Relaxed structures from a DFT study of an O vacancy holding one H in amorphous In-Ga oxide (In:Ga = 1:1)

They can include metastable forms and reference structures, such as a clean host or a free molecule. Learned potentials proposed many of the starting structures, and made any amorphous part.

A periodic cell (Ga36HIn36O107, charge -1), relaxed in HSE06:
180
Lattice="13.2311 0 0 0 13.2311 0 0 0 13.2311" pbc="T T T"
In 3.02 0.766 0.104
Ga 0.874 3.485 0.078
O 6.67 3.904 0.179
In 11.223 1.134 0.293
O 9.09 5.06 0.339
O 6.92 6.696 0.323
In 4.808 10.703 0.264
O 3.011 11.798 0.271
In 10.984 4.395 0.845
O 12.575 5.603 0.91
O 4.33 8.727 0.934
O 12.77 2.621 1.018
O 1.867 4.669 1.021
O 9.172 11.76 1.092
O 4.507 5.88 1.208
Ga 0.238 9.178 1.231
Ga 7.593 5.146 1.411
O 1.844 7.64 1.353
O 12.309 13.12 1.459
In 5.972 2.472 1.586
O 6.169 11.544 1.596
O 11.842 10.128 1.689
O 1.989 0.88 1.881
O 9.733 1.308 1.878
Ga 3.401 4.683 2.036
In 7.807 10.346 2.046
In 5.607 7.487 2.055
O 1.537 10.034 2.227
O 4.07 2.998 2.261
In 0.751 6.081 2.409
Ga 3.002 8.909 2.386
O 4.19 0.115 2.608
O 9.273 9.065 2.61
Ga 9.273 12.863 2.582
In 0.123 1.232 2.75
Ga 12.101 11.67 2.65
In 2.466 11.941 2.652
O 7.159 3.859 2.764
O 10.427 4.074 2.833
O 7.149 6.338 2.836
O 12.902 7.998 2.794
Ga 11.06 8.737 2.812
O 3.93 10.443 2.973
Ga 5.905 12.708 3.003
O 6.698 1.2 3.076
Ga 3.24 1.639 3.265
Ga 10.28 2.335 3.337
O 6.638 8.971 3.295
O 10.374 6.947 3.375
O 2.489 5.347 3.482
O 0.437 12.236 3.506
O 7.879 12.072 3.584
O 4.04 7.834 3.653
O 10.668 12.326 3.661
O 1.582 2.24 4.021
Ga 11.036 5.401 4.025
In 8.457 7.661 3.954
O 11.851 1.76 4.115
O 12.866 5.382 4.052
Ga 6.66 4.997 4.2
O 11.716 9.809 4.283
Ga 0.009 8.658 4.532
In 5.132 9.826 4.533
O 9.214 1.592 4.641
Ga 7.38 1.853 4.724
O 4.873 5.077 4.75
Ga 3.421 6.378 4.706
O 5.471 12.023 4.746
O 2.59 12.468 4.834
O 4.199 1.671 4.931
O 1.524 7.265 4.968
O 7.775 6.077 5.252
O 1.171 9.851 5.289
Ga 0.99 11.681 5.342
In 10.907 0.284 5.429
O 6.896 3.498 5.499
Ga 4.142 13.122 5.537
Ga 1.413 2.748 5.733
O 10.594 4.749 5.674
Ga 0.2 6.064 5.683
O 9.213 8.675 5.654
In 7.439 12.043 5.744
O 12.304 7.661 5.858
In 4.739 3.387 6.038
In 10.698 10.132 6.008
O 12.604 12.356 6.001
O 6.837 0.78 6.096
O 6.768 10.064 6.196
O 0.19 4.028 6.35
O 4.052 9.653 6.295
O 9.581 11.944 6.387
In 8.653 4.73 6.485
In 2.323 8.575 6.535
O 3.506 6.773 6.567
O 2.752 3.536 6.752
O 1.397 1.365 7.024
In 11.497 3.349 6.999
Ga 8.009 8.83 6.979
O 11.707 1.29 7.175
O 9.451 3.015 7.337
Ga 0.019 0.178 7.409
O 1.364 11.64 7.429
O 4.274 13.174 7.355
O 0.516 6.435 7.493
O 11.957 9.857 7.641
Ga 12.641 7.981 7.704
O 6.707 7.954 7.875
In 5.393 9.646 7.858
O 7.284 12.218 8.029
O 4.72 2.563 8.06
In 6.095 0.748 8.162
Ga 2.846 2.063 8.179
O 8.795 5.782 8.236
O 9.052 9.792 8.158
Ga 8.987 11.689 8.249
In 0.929 4.625 8.345
Ga 3.944 6.313 8.29
O 1.107 8.936 8.265
O 5.524 5.353 8.523
Ga 0.125 10.741 8.64
H 4.186 10.864 8.748
In 2.947 12.096 8.683
O 7.105 2.495 8.943
O 12.082 4.292 8.851
Ga 8.922 2.614 9.003
O 11.377 7.601 8.981
O 3.956 8.079 9.022
O 12.967 12.59 9.059
O 2.656 5.415 9.214
In 7.217 6.537 9.346
Ga 5.785 3.724 9.379
O 10.321 11.628 9.435
O 2.601 0.708 9.494
O 1.711 2.983 9.478
O 9.439 0.956 9.627
In 10.326 5.945 9.625
In 10.587 9.477 9.591
O 5.997 9.948 9.873
In 11.353 0.089 10.077
O 9.674 3.781 10.216
In 1.966 8.752 10.19
O 12.668 9.828 10.228
O 5.697 0.257 10.293
O 2.003 10.888 10.321
O 8.928 7.42 10.494
Ga 4.965 8.591 10.553
Ga 1.305 1.404 10.704
O 12.656 1.651 10.733
O 7.03 4.768 10.727
O 4.803 3.151 10.852
In 11.826 3.576 10.868
In 2.73 4.178 10.96
O 6.163 7.337 11.071
In 6.005 11.592 11.179
Ga 8.714 0.439 11.271
O 11.267 5.571 11.428
Ga 5.738 1.659 11.51
O 1.399 7.286 11.489
O 8.05 11.986 11.463
O 3.559 8.901 11.641
O 0.485 4.409 11.716
O 7.622 1.795 11.846
O 3.774 5.692 11.83
O 10.428 10.012 11.764
O 10.394 0.003 11.998
O 1.509 0.061 11.975
In 8.504 3.743 11.998
Ga 12.245 9.785 12.044
Ga 1.749 11.496 12.077
O 2.152 2.494 12.248
In 12.929 6.441 12.245
In 7.974 7.87 12.215
In 5.708 5.426 12.291
O 10.573 2.934 12.616
Ga 9.143 11.013 12.636
In 3.038 7.268 12.937
O 0.455 10.526 12.886
O 12.44 8.281 13.094
O 7.901 9.659 13.142
O 5.034 1.328 13.183

A periodic cell (Ga36HIn36O107, charge +1), relaxed in r2SCAN:
180
Lattice="13.2311 0 0 0 13.2311 0 0 0 13.2311" pbc="T T T"
In 3.069 0.744 0.075
Ga 0.888 3.459 0.061
O 6.736 3.91 0.199
O 3.172 11.768 0.167
In 11.228 1.061 0.272
In 4.854 10.575 0.339
O 9.159 5.033 0.387
O 7.003 6.724 0.361
In 11.03 4.28 0.892
O 1.925 4.725 0.9
O 12.562 5.58 0.938
O 4.375 8.614 0.896
O 12.784 2.604 1.036
O 9.247 11.799 1.05
O 4.563 5.821 1.195
Ga 0.273 9.157 1.203
O 1.835 7.616 1.376
O 6.258 11.604 1.409
Ga 7.685 5.134 1.469
O 12.282 13.063 1.484
In 6.003 2.482 1.577
O 11.859 10.1 1.63
O 1.979 0.807 1.843
O 9.763 1.337 1.882
Ga 3.41 4.66 2.018
In 7.867 10.351 1.993
In 5.655 7.463 2.071
O 4.058 2.965 2.207
O 1.575 10.016 2.203
Ga 3.045 8.873 2.333
In 0.741 6.052 2.42
Ga 9.334 12.878 2.544
O 4.201 0.099 2.574
In 2.472 11.912 2.607
In 0.108 1.187 2.75
Ga 12.092 11.594 2.692
O 7.181 3.848 2.807
O 12.91 7.974 2.772
Ga 11.081 8.713 2.778
O 9.318 9.172 2.768
O 4.02 10.434 2.847
O 10.392 4.077 2.879
O 7.203 6.338 2.872
Ga 5.936 12.699 2.875
O 6.689 1.197 3.082
Ga 3.221 1.627 3.207
O 6.662 8.999 3.288
Ga 10.28 2.338 3.373
O 10.359 6.969 3.387
O 2.495 5.322 3.459
O 7.89 12.078 3.467
O 0.431 12.214 3.517
O 4.049 7.843 3.67
O 10.656 12.293 3.704
O 1.578 2.25 3.963
O 12.845 5.346 4.05
Ga 11.01 5.417 4.047
In 8.462 7.707 4.035
O 11.861 1.766 4.158
Ga 6.667 5.009 4.225
O 11.797 9.854 4.213
Ga 0.044 8.634 4.495
In 5.122 9.803 4.535
O 5.508 12.011 4.63
O 9.205 1.554 4.651
Ga 7.376 1.853 4.725
O 4.86 5.088 4.734
Ga 3.403 6.378 4.721
O 2.604 12.418 4.781
O 4.177 1.659 4.904
O 1.545 7.211 4.971
O 1.211 9.824 5.235
O 7.733 6.112 5.314
Ga 1 11.651 5.327
Ga 4.171 13.105 5.338
In 10.92 0.295 5.451
O 6.874 3.478 5.522
In 7.52 12.012 5.561
Ga 1.396 2.772 5.677
O 10.571 4.805 5.715
Ga 0.184 6.031 5.675
O 12.298 7.664 5.806
O 9.209 8.752 5.758
In 10.751 10.183 5.917
In 4.701 3.409 6.022
O 12.601 12.295 6.037
O 6.898 0.698 6.107
O 6.739 10.184 6.207
O 0.163 4.012 6.341
O 4.029 9.732 6.327
O 9.549 11.956 6.409
In 8.615 4.735 6.526
In 2.317 8.575 6.537
O 3.562 6.83 6.611
O 2.705 3.598 6.724
O 1.427 1.333 6.932
In 11.481 3.344 6.981
Ga 7.947 8.981 7.031
H 4.96 11.893 7.123
O 11.718 1.267 7.224
O 4.471 12.727 7.227
O 9.439 2.977 7.301
Ga 0.042 0.181 7.401
O 1.442 11.555 7.386
O 0.485 6.426 7.478
O 11.886 9.829 7.63
Ga 12.597 7.958 7.662
O 4.635 2.315 7.857
O 6.636 8.064 7.904
In 5.228 9.635 8.027
In 6.177 0.901 8.127
Ga 2.78 2.098 8.127
O 1.057 8.915 8.223
O 8.718 5.778 8.292
Ga 9.065 11.752 8.271
In 0.9 4.636 8.361
Ga 3.952 6.369 8.36
O 8.847 9.872 8.371
O 7.33 12.323 8.375
Ga 0.086 10.706 8.543
O 5.54 5.401 8.566
In 2.937 12.013 8.752
O 7.111 2.652 8.887
O 12.044 4.288 8.855
Ga 8.946 2.596 8.986
O 11.374 7.574 8.98
O 13.071 12.555 9.046
O 2.674 5.373 9.187
O 3.956 8.14 9.176
O 2.618 0.683 9.394
In 7.188 6.684 9.374
O 10.467 11.589 9.373
O 1.678 2.947 9.461
O 9.45 0.914 9.568
Ga 5.958 3.914 9.575
In 10.302 5.911 9.614
In 10.514 9.4 9.617
In 11.405 0.059 10.057
O 5.605 0.296 10.18
O 9.656 3.743 10.218
O 12.818 9.755 10.225
In 6.331 11.555 10.163
In 1.678 8.678 10.253
O 2.218 10.813 10.285
O 8.955 7.559 10.458
Ga 1.33 1.355 10.68
O 12.675 1.586 10.759
O 4.825 3.126 10.791
O 7.069 4.9 10.82
In 11.8 3.521 10.866
In 2.76 4.14 10.928
Ga 4.723 8.675 10.88
O 6.127 7.511 11.09
Ga 8.713 0.428 11.225
O 1.295 6.977 11.349
O 8.029 11.963 11.36
Ga 5.731 1.614 11.474
O 11.143 5.513 11.457
O 5.42 10.291 11.533
O 0.406 4.322 11.714
O 3.836 5.678 11.742
O 10.485 10.053 11.724
O 7.616 1.796 11.757
O 3.164 8.782 11.798
O 1.602 13.225 11.909
In 8.539 3.736 12.041
Ga 12.287 9.818 12.036
Ga 1.893 11.422 12.034
O 10.364 13.151 11.975
O 2.175 2.465 12.224
In 12.806 6.379 12.244
In 7.975 7.93 12.212
In 5.72 5.493 12.423
O 10.567 2.856 12.611
Ga 9.191 11.086 12.58
O 0.543 10.519 12.847
In 2.845 7.031 12.926
O 12.495 8.282 13.048
O 5.077 1.321 13.165
O 8.02 9.695 13.167

A periodic cell (Ga36HIn36O107, charge +1), relaxed in HSE06:
180
Lattice="13.2311 0 0 0 13.2311 0 0 0 13.2311" pbc="T T T"
In 3.065 0.745 0.065
Ga 0.889 3.462 0.056
O 3.19 11.775 0.137
O 6.72 3.895 0.207
In 11.237 1.092 0.266
In 4.844 10.565 0.32
O 9.137 5.019 0.396
O 6.974 6.705 0.371
In 11.02 4.311 0.887
O 12.548 5.602 0.94
O 4.379 8.615 0.908
O 12.792 2.602 1.024
O 1.894 4.695 0.958
O 9.233 11.774 1.031
O 4.579 5.792 1.237
Ga 0.257 9.165 1.212
O 1.844 7.595 1.381
O 6.239 11.559 1.42
Ga 7.659 5.128 1.471
O 12.295 13.085 1.457
In 5.988 2.484 1.591
O 11.86 10.101 1.658
O 1.994 0.798 1.836
O 9.76 1.323 1.86
Ga 3.398 4.656 2.041
In 7.864 10.331 1.987
In 5.633 7.445 2.093
O 1.596 10.02 2.143
O 4.058 2.963 2.232
Ga 3.042 8.864 2.333
In 0.739 6.048 2.424
Ga 9.335 12.863 2.511
O 4.196 0.077 2.584
In 2.477 11.902 2.614
In 0.126 1.198 2.721
O 9.302 9.137 2.749
Ga 12.105 11.627 2.651
O 7.167 3.846 2.804
O 12.915 7.985 2.783
Ga 11.074 8.719 2.803
O 10.417 4.065 2.872
O 7.191 6.33 2.879
O 3.996 10.418 2.878
Ga 5.933 12.687 2.865
O 6.684 1.186 3.074
Ga 3.225 1.61 3.21
Ga 10.283 2.322 3.347
O 6.653 8.986 3.29
O 10.361 6.964 3.406
O 7.897 12.068 3.445
O 2.49 5.33 3.479
O 0.442 12.201 3.494
O 4.04 7.831 3.673
O 10.665 12.294 3.662
O 1.584 2.226 3.968
Ga 11.014 5.408 4.046
In 8.456 7.683 4.024
O 11.864 1.736 4.104
O 12.846 5.368 4.058
Ga 6.662 4.987 4.233
O 11.762 9.821 4.252
Ga 0.022 8.621 4.519
In 5.124 9.796 4.529
O 9.215 1.547 4.632
O 5.517 11.999 4.619
Ga 7.385 1.834 4.723
Ga 3.404 6.374 4.738
O 4.862 5.081 4.759
O 2.604 12.406 4.782
O 4.18 1.63 4.903
O 1.534 7.212 5.004
O 1.202 9.82 5.219
O 7.741 6.083 5.304
Ga 1 11.645 5.314
Ga 4.176 13.078 5.335
In 10.938 0.274 5.402
O 6.866 3.45 5.511
In 7.531 12.001 5.527
Ga 1.401 2.766 5.675
O 10.582 4.799 5.714
Ga 0.18 6.028 5.693
O 12.296 7.659 5.84
O 9.17 8.718 5.755
In 10.712 10.115 5.943
In 4.705 3.376 6
O 12.636 12.324 6.023
O 6.924 0.673 6.106
O 6.749 10.201 6.219
O 0.173 4.003 6.34
O 4.047 9.699 6.316
O 9.555 11.93 6.377
In 8.64 4.765 6.539
In 2.315 8.591 6.526
O 3.544 6.832 6.624
O 2.722 3.574 6.714
O 1.422 1.338 6.937
In 11.482 3.357 6.991
Ga 7.936 8.99 7.043
H 4.99 11.9 7.146
O 11.697 1.285 7.154
O 4.474 12.714 7.225
O 9.442 3.024 7.329
Ga 0.012 0.225 7.38
O 1.47 11.498 7.392
O 0.44 6.39 7.503
O 11.893 9.836 7.629
Ga 12.599 7.939 7.692
O 4.647 2.293 7.833
O 6.639 8.089 7.939
In 5.218 9.64 8.023
In 6.196 0.908 8.125
Ga 2.794 2.093 8.117
O 1.058 8.886 8.217
Ga 9.068 11.76 8.236
O 8.7 5.789 8.31
O 8.902 9.879 8.336
In 0.899 4.616 8.37
Ga 3.935 6.372 8.367
O 7.351 12.344 8.408
Ga 0.101 10.72 8.514
O 5.522 5.412 8.605
In 2.927 12.025 8.744
O 7.112 2.656 8.901
O 12.074 4.234 8.859
Ga 8.947 2.636 9.009
O 11.34 7.605 8.995
O 13.058 12.575 9.004
O 2.659 5.38 9.202
O 3.95 8.147 9.179
O 10.464 11.641 9.348
O 2.618 0.683 9.381
In 7.159 6.683 9.389
O 1.712 2.949 9.459
O 9.477 0.967 9.593
Ga 5.963 3.919 9.59
In 10.58 9.48 9.581
In 10.245 5.972 9.667
In 11.417 0.086 10.057
O 5.617 0.307 10.184
O 9.644 3.787 10.244
In 1.699 8.701 10.236
O 12.831 9.788 10.204
In 6.34 11.58 10.173
O 2.236 10.825 10.282
O 8.887 7.505 10.496
Ga 1.337 1.371 10.672
O 12.687 1.611 10.736
O 4.823 3.12 10.788
O 7.043 4.895 10.85
In 11.803 3.549 10.866
In 2.774 4.131 10.924
Ga 4.731 8.696 10.867
O 6.093 7.501 11.103
Ga 8.737 0.438 11.228
O 11.175 5.544 11.44
O 1.283 7.037 11.359
O 8.048 11.974 11.361
Ga 5.737 1.618 11.482
O 5.446 10.296 11.53
O 0.408 4.341 11.723
O 10.503 10.076 11.69
O 7.623 1.795 11.762
O 3.798 5.647 11.818
O 3.178 8.801 11.788
O 1.623 0.008 11.893
Ga 12.3 9.828 12.019
Ga 1.892 11.437 12.027
O 10.395 13.195 11.967
In 8.525 3.736 12.053
O 2.173 2.474 12.22
In 7.923 7.906 12.227
In 12.818 6.394 12.255
In 5.693 5.473 12.451
O 10.584 2.891 12.614
Ga 9.18 11.053 12.568
O 0.528 10.555 12.831
In 2.828 7.074 12.909
O 12.508 8.304 13.042
O 5.064 1.331 13.167
O 8.033 9.665 13.164

A periodic cell (Ga36HIn36O107, charge +1), relaxed in r2SCAN:
180
Lattice="13.2311 0 0 0 13.2311 0 0 0 13.2311" pbc="T T T"
In 3.067 0.736 0.096
Ga 0.872 3.451 0.059
O 3.159 11.765 0.143
O 6.736 3.867 0.17
In 11.239 1.085 0.27
O 9.123 5.055 0.343
O 6.94 6.686 0.34
In 4.79 10.537 0.434
In 10.984 4.311 0.88
O 1.892 4.696 0.938
O 12.526 5.594 0.923
O 4.32 8.533 0.89
O 12.777 2.593 1.037
O 9.245 11.78 1.015
O 4.577 5.737 1.236
Ga 0.238 9.14 1.207
Ga 7.651 5.139 1.436
O 1.785 7.591 1.359
O 6.256 11.581 1.409
O 12.251 13.06 1.504
In 5.975 2.482 1.581
O 11.839 10.098 1.638
O 1.962 0.778 1.858
O 9.757 1.339 1.867
Ga 3.386 4.617 2.048
In 7.858 10.335 1.983
In 5.616 7.416 2.075
O 1.536 9.993 2.221
O 4.038 2.925 2.261
Ga 2.985 8.826 2.314
In 0.71 6.025 2.413
O 4.195 0.081 2.501
Ga 9.374 12.864 2.498
In 2.441 11.908 2.593
In 0.102 1.191 2.749
O 3.996 10.419 2.732
Ga 12.1 11.583 2.715
O 7.154 3.866 2.781
O 12.88 7.963 2.776
Ga 11.059 8.719 2.801
O 9.299 9.204 2.834
O 10.355 4.088 2.869
O 7.213 6.361 2.863
Ga 5.913 12.703 2.858
O 6.664 1.198 3.096
Ga 3.241 1.556 3.269
O 6.622 9.008 3.332
Ga 10.254 2.344 3.361
O 10.33 6.985 3.416
O 7.912 12.089 3.408
O 2.461 5.304 3.475
O 0.44 12.215 3.532
O 3.998 7.848 3.661
O 10.654 12.293 3.712
O 1.585 2.208 3.984
O 12.812 5.339 4.048
Ga 10.978 5.42 4.047
O 11.846 1.789 4.144
In 8.435 7.721 4.078
Ga 6.658 5.016 4.204
O 11.804 9.87 4.217
Ga 0.047 8.636 4.49
In 5.03 9.827 4.464
O 9.188 1.552 4.644
O 5.524 11.969 4.602
Ga 7.354 1.842 4.741
O 4.85 5.092 4.706
Ga 3.377 6.365 4.718
O 2.665 12.366 4.778
O 4.207 1.573 4.954
O 1.522 7.214 4.958
O 1.224 9.824 5.224
O 7.719 6.1 5.314
Ga 1.032 11.657 5.345
In 10.935 0.323 5.445
O 6.855 3.475 5.509
In 7.581 12.053 5.452
Ga 4.206 13.006 5.517
Ga 1.376 2.775 5.678
O 10.545 4.8 5.713
Ga 0.163 6.036 5.665
O 12.281 7.675 5.798
O 9.149 8.852 5.773
In 10.763 10.215 5.922
In 4.68 3.399 5.984
O 12.617 12.324 6.032
O 6.91 0.679 6.132
O 0.148 4.021 6.346
O 4.08 9.684 6.3
O 9.585 12.014 6.435
In 8.588 4.704 6.519
In 2.329 8.575 6.522
O 6.833 10.455 6.548
O 3.542 6.817 6.596
O 2.7 3.605 6.687
O 1.431 1.353 6.949
In 11.464 3.361 6.992
Ga 7.983 9.072 7.139
O 11.718 1.285 7.237
O 9.424 2.946 7.283
O 4.454 12.809 7.343
Ga 0.047 0.207 7.4
O 1.462 11.559 7.36
O 0.483 6.444 7.461
Ga 12.607 7.98 7.648
O 11.919 9.851 7.619
H 7.018 11.583 7.773
O 6.654 8.129 7.939
O 4.644 2.515 7.959
In 5.217 9.726 8.037
In 6.004 0.871 8.104
Ga 2.777 2.148 8.137
O 1.073 8.925 8.199
O 8.715 5.757 8.274
Ga 3.951 6.383 8.346
Ga 9.223 11.853 8.315
In 0.883 4.67 8.366
O 8.931 9.96 8.434
O 7.376 12.278 8.4
O 5.534 5.403 8.532
Ga 0.126 10.734 8.538
In 2.978 12.102 8.686
O 7.083 2.55 8.878
Ga 8.913 2.495 8.948
O 12.02 4.327 8.852
O 11.385 7.58 8.968
O 13.137 12.593 9.051
O 2.674 5.391 9.182
O 3.95 8.157 9.165
In 7.168 6.651 9.348
O 2.644 0.75 9.427
O 10.618 11.592 9.393
O 9.391 0.754 9.461
O 1.645 2.987 9.453
Ga 5.884 3.839 9.467
In 10.298 5.91 9.581
In 10.573 9.406 9.627
In 11.463 0.087 10.076
O 5.625 0.267 10.201
O 9.658 3.624 10.185
In 1.704 8.69 10.217
O 12.861 9.764 10.213
O 2.263 10.858 10.224
In 6.249 11.499 10.289
O 8.933 7.52 10.443
Ga 1.345 1.369 10.692
O 12.69 1.619 10.772
O 4.819 3.13 10.808
O 7.042 4.838 10.759
In 11.786 3.532 10.862
In 2.739 4.146 10.923
Ga 4.726 8.655 10.889
O 6.102 7.458 11.069
Ga 8.713 0.383 11.204
O 1.272 6.995 11.324
O 8.054 11.904 11.332
O 11.115 5.512 11.43
Ga 5.737 1.618 11.475
O 7.629 1.755 11.733
O 0.391 4.334 11.721
O 10.519 10.053 11.711
O 5.455 10.2 11.674
O 3.8 5.668 11.773
O 3.146 8.796 11.777
O 1.585 0.001 11.919
O 10.381 13.215 11.945
In 8.523 3.717 11.998
Ga 12.321 9.827 12.023
Ga 1.904 11.431 11.987
O 2.168 2.47 12.227
In 12.786 6.383 12.223
In 7.944 7.869 12.195
In 5.7 5.419 12.375
O 10.562 2.88 12.617
Ga 9.187 11.014 12.575
O 0.566 10.524 12.836
In 2.813 7.049 12.906
O 12.485 8.287 13.034
O 5.072 1.324 13.161
O 8.073 9.614 13.188

A periodic cell (Ga36HIn36O107, charge +1), relaxed in HSE06:
180
Lattice="13.2311 0 0 0 13.2311 0 0 0 13.2311" pbc="T T T"
In 3.056 0.739 0.084
Ga 0.871 3.459 0.053
O 3.177 11.774 0.116
O 6.714 3.856 0.18
In 11.243 1.109 0.268
O 6.916 6.675 0.349
O 9.096 5.037 0.355
In 4.78 10.532 0.431
In 10.97 4.341 0.872
O 12.516 5.607 0.923
O 4.319 8.525 0.886
O 12.786 2.585 1.021
O 1.865 4.656 1.004
O 9.235 11.76 1.004
Ga 0.224 9.137 1.222
O 4.621 5.686 1.298
Ga 7.621 5.127 1.442
O 1.79 7.565 1.352
O 6.247 11.543 1.428
O 12.274 13.078 1.473
In 5.96 2.48 1.595
O 11.843 10.096 1.663
O 1.981 0.766 1.853
O 9.756 1.324 1.851
In 7.862 10.319 1.976
Ga 3.379 4.609 2.075
In 5.596 7.397 2.088
O 1.554 9.99 2.172
O 4.04 2.916 2.291
Ga 2.98 8.811 2.299
In 0.71 6.013 2.415
O 4.195 0.056 2.525
Ga 9.369 12.851 2.477
In 2.447 11.899 2.598
In 0.122 1.202 2.718
O 3.982 10.405 2.726
Ga 12.117 11.615 2.67
O 7.144 3.856 2.783
O 12.889 7.967 2.786
Ga 11.057 8.72 2.823
O 9.285 9.166 2.812
O 10.386 4.074 2.861
O 7.198 6.348 2.867
Ga 5.915 12.688 2.861
O 6.664 1.184 3.09
Ga 3.248 1.537 3.277
Ga 10.261 2.328 3.34
O 6.609 8.991 3.32
O 10.336 6.977 3.429
O 7.921 12.074 3.405
O 2.461 5.319 3.494
O 0.455 12.2 3.508
O 3.984 7.844 3.66
O 10.669 12.292 3.667
O 1.59 2.185 3.991
Ga 10.985 5.408 4.045
O 11.853 1.757 4.092
O 12.817 5.36 4.059
In 8.429 7.689 4.053
Ga 6.65 4.993 4.212
O 11.778 9.834 4.249
In 5.018 9.811 4.435
Ga 0.036 8.623 4.512
O 9.201 1.546 4.629
O 5.533 11.941 4.604
Ga 7.367 1.826 4.738
O 4.85 5.086 4.735
Ga 3.379 6.364 4.737
O 2.674 12.347 4.782
O 4.211 1.546 4.959
O 1.515 7.218 4.994
O 1.222 9.822 5.211
O 7.725 6.074 5.299
Ga 1.038 11.655 5.335
In 10.959 0.295 5.394
In 7.583 12.036 5.441
O 6.849 3.45 5.5
Ga 4.216 12.983 5.521
Ga 1.379 2.777 5.676
O 10.552 4.795 5.71
Ga 0.163 6.034 5.684
O 12.28 7.675 5.832
O 9.111 8.801 5.761
In 10.729 10.119 5.94
In 4.685 3.369 5.968
O 12.662 12.358 6.017
O 6.926 0.655 6.127
O 4.113 9.663 6.287
O 0.154 4.017 6.352
O 9.606 11.966 6.387
In 8.608 4.735 6.53
In 2.339 8.6 6.513
O 3.529 6.83 6.609
O 6.87 10.47 6.587
O 2.714 3.591 6.673
O 1.426 1.364 6.953
In 11.459 3.375 7.003
Ga 7.979 9.046 7.146
O 11.694 1.305 7.163
O 9.421 3 7.319
O 4.466 12.792 7.349
Ga 0.016 0.258 7.38
O 1.492 11.512 7.365
O 0.446 6.414 7.486
O 11.925 9.858 7.619
Ga 12.613 7.964 7.677
H 7.039 11.598 7.786
O 4.648 2.488 7.932
O 6.654 8.136 7.969
In 5.235 9.739 8.027
In 6.016 0.872 8.1
Ga 2.783 2.154 8.126
O 1.075 8.904 8.188
O 8.699 5.782 8.284
Ga 9.235 11.804 8.251
In 0.873 4.66 8.386
Ga 3.935 6.392 8.355
O 9.004 9.922 8.389
O 7.419 12.284 8.405
Ga 0.138 10.756 8.505
O 5.511 5.41 8.568
In 2.964 12.129 8.678
O 7.076 2.557 8.89
O 12.031 4.294 8.861
Ga 8.908 2.551 8.981
O 11.366 7.604 8.991
O 13.108 12.613 9.006
O 2.66 5.405 9.201
O 3.948 8.176 9.162
O 2.632 0.761 9.415
O 1.668 2.999 9.449
In 7.139 6.644 9.37
O 10.593 11.64 9.378
O 9.43 0.845 9.514
Ga 5.886 3.844 9.487
In 10.248 5.959 9.625
In 10.652 9.474 9.604
In 11.457 0.117 10.074
O 5.641 0.268 10.196
O 9.632 3.697 10.216
In 1.718 8.726 10.193
O 12.876 9.804 10.195
O 2.282 10.881 10.216
In 6.26 11.511 10.294
O 8.862 7.455 10.486
Ga 1.342 1.389 10.686
O 12.691 1.645 10.739
O 4.803 3.113 10.794
O 7 4.834 10.792
In 11.779 3.561 10.867
In 2.759 4.136 10.916
Ga 4.732 8.691 10.871
O 6.062 7.457 11.084
Ga 8.731 0.399 11.212
O 1.25 7.06 11.319
O 8.065 11.919 11.335
O 11.141 5.545 11.422
Ga 5.737 1.614 11.478
O 7.625 1.757 11.745
O 0.389 4.356 11.73
O 10.541 10.076 11.687
O 5.467 10.215 11.679
O 3.151 8.824 11.753
O 1.601 0.017 11.903
O 10.402 0.007 11.949
O 3.755 5.628 11.868
In 8.498 3.72 12.014
Ga 12.338 9.841 12.015
Ga 1.909 11.447 11.977
O 2.159 2.481 12.218
In 12.794 6.398 12.232
In 7.891 7.861 12.21
In 5.671 5.413 12.412
O 10.573 2.907 12.62
Ga 9.186 11 12.562
O 0.565 10.556 12.818
In 2.78 7.106 12.864
O 12.502 8.307 13.03
O 5.051 1.333 13.16
O 8.09 9.598 13.18
